Relaxed surfaces of MoTi3Nb2B4 (P2/m)

Miller indices refer to the conventional cell with roughly a = 6.1 Å, b = 3.2 Å, c = 6.1 Å, beta = 90.2°. A slab's termination, or an adsorbate's site, needn't be the most stable one. Unless it was free, the lattice is the bulk crystal's, which may come from another functional.

A (012) slab with CO added as an adsorbate (16 B, 1 C, 4 Mo, 8 Nb, 1 O and 12 Ti atoms), relaxed in r2SCAN with the first 20 atoms held:
42
Lattice="6.0591 0 0 -0.0611 8.8819 0 0 0 22.3653" pbc="T T F"
B 2.335 1.922 6.302
B 0.654 6.375 6.268
Ti 1.772 4.231 6.368
Nb 1.109 8.767 6.406
Ti 2.944 6.826 6.495
Mo 0.028 2.368 6.597
Ti 4.075 0.507 7.018
B 3.626 2.821 7
Nb 5.004 4.883 6.965
B 5.362 7.248 7.019
B 0.629 3.983 8.356
B 2.344 8.449 8.362
Ti 1.903 1.92 8.561
Nb 1.053 6.398 8.565
Mo 0.005 0.015 8.796
Ti 3.012 4.475 8.785
Nb 4.946 2.51 9.119
Ti 4.099 6.982 9.118
B 3.642 0.447 9.3
B 5.36 4.894 9.276
B 2.354 6.083 10.549
B 0.614 1.639 10.578
Nb 1.049 4.034 10.719
Ti 1.858 8.434 10.713
Mo 5.969 6.507 11.015
Ti 2.979 2.068 11.083
Ti 4.09 4.613 11.286
Nb 4.945 0.167 11.448
B 5.351 2.57 11.516
B 3.598 6.957 11.484
B 0.656 7.97 12.61
B 2.389 3.745 12.828
Ti 1.929 6.012 12.82
Nb 1.03 1.817 12.875
Mo 5.989 4.182 13.276
Nb 4.787 6.695 13.443
Ti 4.144 2.361 13.519
B 3.695 4.637 13.546
Ti 2.635 8.638 13.501
B 0.055 8.844 13.873
C 4.692 0.004 14.081
O 3.839 0.821 14.798

A (012) slab with CO added as an adsorbate (16 B, 1 C, 4 Mo, 8 Nb, 1 O and 12 Ti atoms), relaxed in r2SCAN with the first 20 atoms held:
42
Lattice="6.0591 0 0 -0.0611 8.8819 0 0 0 22.3653" pbc="T T F"
B 2.335 1.922 6.302
B 0.654 6.375 6.268
Ti 1.772 4.231 6.368
Nb 1.109 8.767 6.406
Ti 2.944 6.826 6.495
Mo 0.028 2.368 6.597
Ti 4.075 0.507 7.018
B 3.626 2.821 7
Nb 5.004 4.883 6.965
B 5.362 7.248 7.019
B 0.629 3.983 8.356
B 2.344 8.449 8.362
Ti 1.903 1.92 8.561
Nb 1.053 6.398 8.565
Mo 0.005 0.015 8.796
Ti 3.012 4.475 8.785
Nb 4.946 2.51 9.119
Ti 4.099 6.982 9.118
B 3.642 0.447 9.3
B 5.36 4.894 9.276
B 0.625 1.638 10.6
B 2.358 6.079 10.563
Ti 1.874 8.432 10.717
Nb 1.046 4.013 10.75
Ti 2.972 2.062 11.086
Mo 5.984 6.516 11.05
Nb 4.923 0.15 11.312
Ti 4.085 4.607 11.295
B 5.33 2.561 11.502
B 3.612 6.958 11.503
B 0.661 8.005 12.622
Ti 1.943 6.004 12.849
B 2.355 3.732 12.86
Nb 0.943 1.667 12.953
Mo 5.969 4.169 13.266
Ti 2.896 8.611 13.425
Ti 4.158 2.39 13.476
Nb 4.836 6.664 13.473
B 3.67 4.65 13.563
B 5.134 0.249 13.844
C 0.436 8.597 14.06
O 1.543 0.313 14.733

A (012) slab with CO added as an adsorbate (16 B, 1 C, 4 Mo, 8 Nb, 1 O and 12 Ti atoms), relaxed in r2SCAN with the first 20 atoms held:
42
Lattice="6.0591 0 0 -0.0611 8.8819 0 0 0 22.3653" pbc="T T F"
B 2.335 1.922 6.302
B 0.654 6.375 6.268
Ti 1.772 4.231 6.368
Nb 1.109 8.767 6.406
Ti 2.944 6.826 6.495
Mo 0.028 2.368 6.597
Ti 4.075 0.507 7.018
B 3.626 2.821 7
Nb 5.004 4.883 6.965
B 5.362 7.248 7.019
B 0.629 3.983 8.356
B 2.344 8.449 8.362
Ti 1.903 1.92 8.561
Nb 1.053 6.398 8.565
Mo 0.005 0.015 8.796
Ti 3.012 4.475 8.785
Nb 4.946 2.51 9.119
Ti 4.099 6.982 9.118
B 3.642 0.447 9.3
B 5.36 4.894 9.276
B 0.635 1.633 10.585
B 2.359 6.087 10.579
Nb 1.057 4.018 10.747
Ti 1.83 8.433 10.744
Ti 2.98 2.059 11.075
Mo 5.999 6.509 11.077
Nb 4.944 0.128 11.302
Ti 4.095 4.62 11.293
B 5.366 2.526 11.504
B 3.598 6.965 11.507
B 2.379 3.701 12.846
B 0.573 8.177 12.819
Nb 0.997 1.634 12.897
Ti 1.95 6.035 12.892
Mo 6 4.204 13.326
Ti 2.981 8.607 13.383
Ti 4.214 2.27 13.501
B 3.682 4.58 13.522
Nb 4.823 6.664 13.473
B 5.343 0.164 13.591
C 0.404 5.343 14.887
O 0.679 6.018 15.809

A (012) slab (16 B, 4 Mo, 8 Nb and 12 Ti atoms), relaxed in r2SCAN with the first 20 atoms held:
40
Lattice="6.0591 0 0 -0.0611 8.8819 0 0 0 22.3653" pbc="T T F"
B 2.335 1.922 6.302
B 0.654 6.375 6.268
Ti 1.772 4.231 6.368
Nb 1.109 8.767 6.406
Ti 2.944 6.826 6.495
Mo 0.028 2.368 6.597
Ti 4.075 0.507 7.018
B 3.626 2.821 7
Nb 5.004 4.883 6.965
B 5.362 7.248 7.019
B 0.629 3.983 8.356
B 2.344 8.449 8.362
Ti 1.903 1.92 8.561
Nb 1.053 6.398 8.565
Mo 0.005 0.015 8.796
Ti 3.012 4.475 8.785
Nb 4.946 2.51 9.119
Ti 4.099 6.982 9.118
B 3.642 0.447 9.3
B 5.36 4.894 9.276
B 0.638 1.634 10.59
B 2.356 6.082 10.566
Nb 1.053 4.017 10.746
Ti 1.839 8.428 10.747
Ti 2.985 2.054 11.079
Mo 5.993 6.512 11.068
Nb 4.944 0.129 11.302
Ti 4.094 4.608 11.304
B 5.368 2.545 11.509
B 3.594 6.96 11.503
Ti 1.923 6.022 12.848
B 0.577 8.16 12.849
Nb 0.993 1.646 12.901
B 2.37 3.708 12.867
Mo 5.97 4.16 13.267
Ti 2.991 8.587 13.369
Ti 4.225 2.297 13.497
Nb 4.829 6.642 13.458
B 5.344 0.152 13.597
B 3.664 4.604 13.564

A (012) slab (16 B, 4 Mo, 8 Nb and 12 Ti atoms), relaxed in HSE06+D4 with the first 20 atoms held:
40
Lattice="6.0591 0 0 -0.0611 8.8819 0 0 0 22.3653" pbc="T T F"
B 2.335 1.922 6.302
B 0.654 6.375 6.268
Ti 1.772 4.231 6.368
Nb 1.109 8.767 6.406
Ti 2.944 6.826 6.495
Mo 0.028 2.368 6.597
Ti 4.075 0.507 7.018
B 3.626 2.821 7
Nb 5.004 4.883 6.965
B 5.362 7.248 7.019
B 0.629 3.983 8.356
B 2.344 8.449 8.362
Ti 1.903 1.92 8.561
Nb 1.053 6.398 8.565
Mo 0.005 0.015 8.796
Ti 3.012 4.475 8.785
Nb 4.946 2.51 9.119
Ti 4.099 6.982 9.118
B 3.642 0.447 9.3
B 5.36 4.894 9.276
B 2.352 6.078 10.532
B 0.648 1.632 10.557
Nb 1.042 4.014 10.72
Ti 1.845 8.43 10.717
Ti 2.983 2.052 11.048
Mo 5.992 6.519 11.037
Nb 4.948 0.136 11.266
Ti 4.092 4.606 11.273
B 5.361 2.551 11.471
B 3.601 6.963 11.471
Nb 0.991 1.645 12.843
B 2.381 3.716 12.785
Ti 1.926 6.024 12.791
B 0.584 8.168 12.775
Mo 5.963 4.149 13.223
Ti 2.999 8.593 13.309
Ti 4.231 2.322 13.44
Nb 4.828 6.651 13.398
B 5.336 0.164 13.53
B 3.654 4.642 13.505

A (012) slab with CO added as an adsorbate (16 B, 1 C, 4 Mo, 8 Nb, 1 O and 12 Ti atoms), relaxed in HSE06+D4 with the first 20 atoms held:
42
Lattice="6.0591 0 0 -0.0611 8.8819 0 0 0 22.3653" pbc="T T F"
B 2.335 1.922 6.302
B 0.654 6.375 6.268
Ti 1.772 4.231 6.368
Nb 1.109 8.767 6.406
Ti 2.944 6.826 6.495
Mo 0.028 2.368 6.597
Ti 4.075 0.507 7.018
B 3.626 2.821 7
Nb 5.004 4.883 6.965
B 5.362 7.248 7.019
B 0.629 3.983 8.356
B 2.344 8.449 8.362
Ti 1.903 1.92 8.561
Nb 1.053 6.398 8.565
Mo 0.005 0.015 8.796
Ti 3.012 4.475 8.785
Nb 4.946 2.51 9.119
Ti 4.099 6.982 9.118
B 3.642 0.447 9.3
B 5.36 4.894 9.276
B 0.617 1.64 10.544
B 2.354 6.079 10.511
Nb 1.038 4.033 10.692
Ti 1.869 8.434 10.68
Mo 5.97 6.511 10.981
Ti 2.972 2.062 11.056
Ti 4.086 4.61 11.25
Nb 4.959 0.176 11.421
B 3.607 6.961 11.444
B 5.34 2.578 11.476
B 0.682 7.962 12.546
B 2.387 3.752 12.745
Nb 1.023 1.833 12.822
Ti 1.944 6.014 12.76
Mo 5.985 4.176 13.228
Nb 4.79 6.705 13.371
Ti 2.657 8.656 13.425
Ti 4.137 2.39 13.455
B 3.695 4.661 13.481
B 0.088 8.832 13.804
C 4.721 0.02 13.971
O 3.872 0.83 14.692
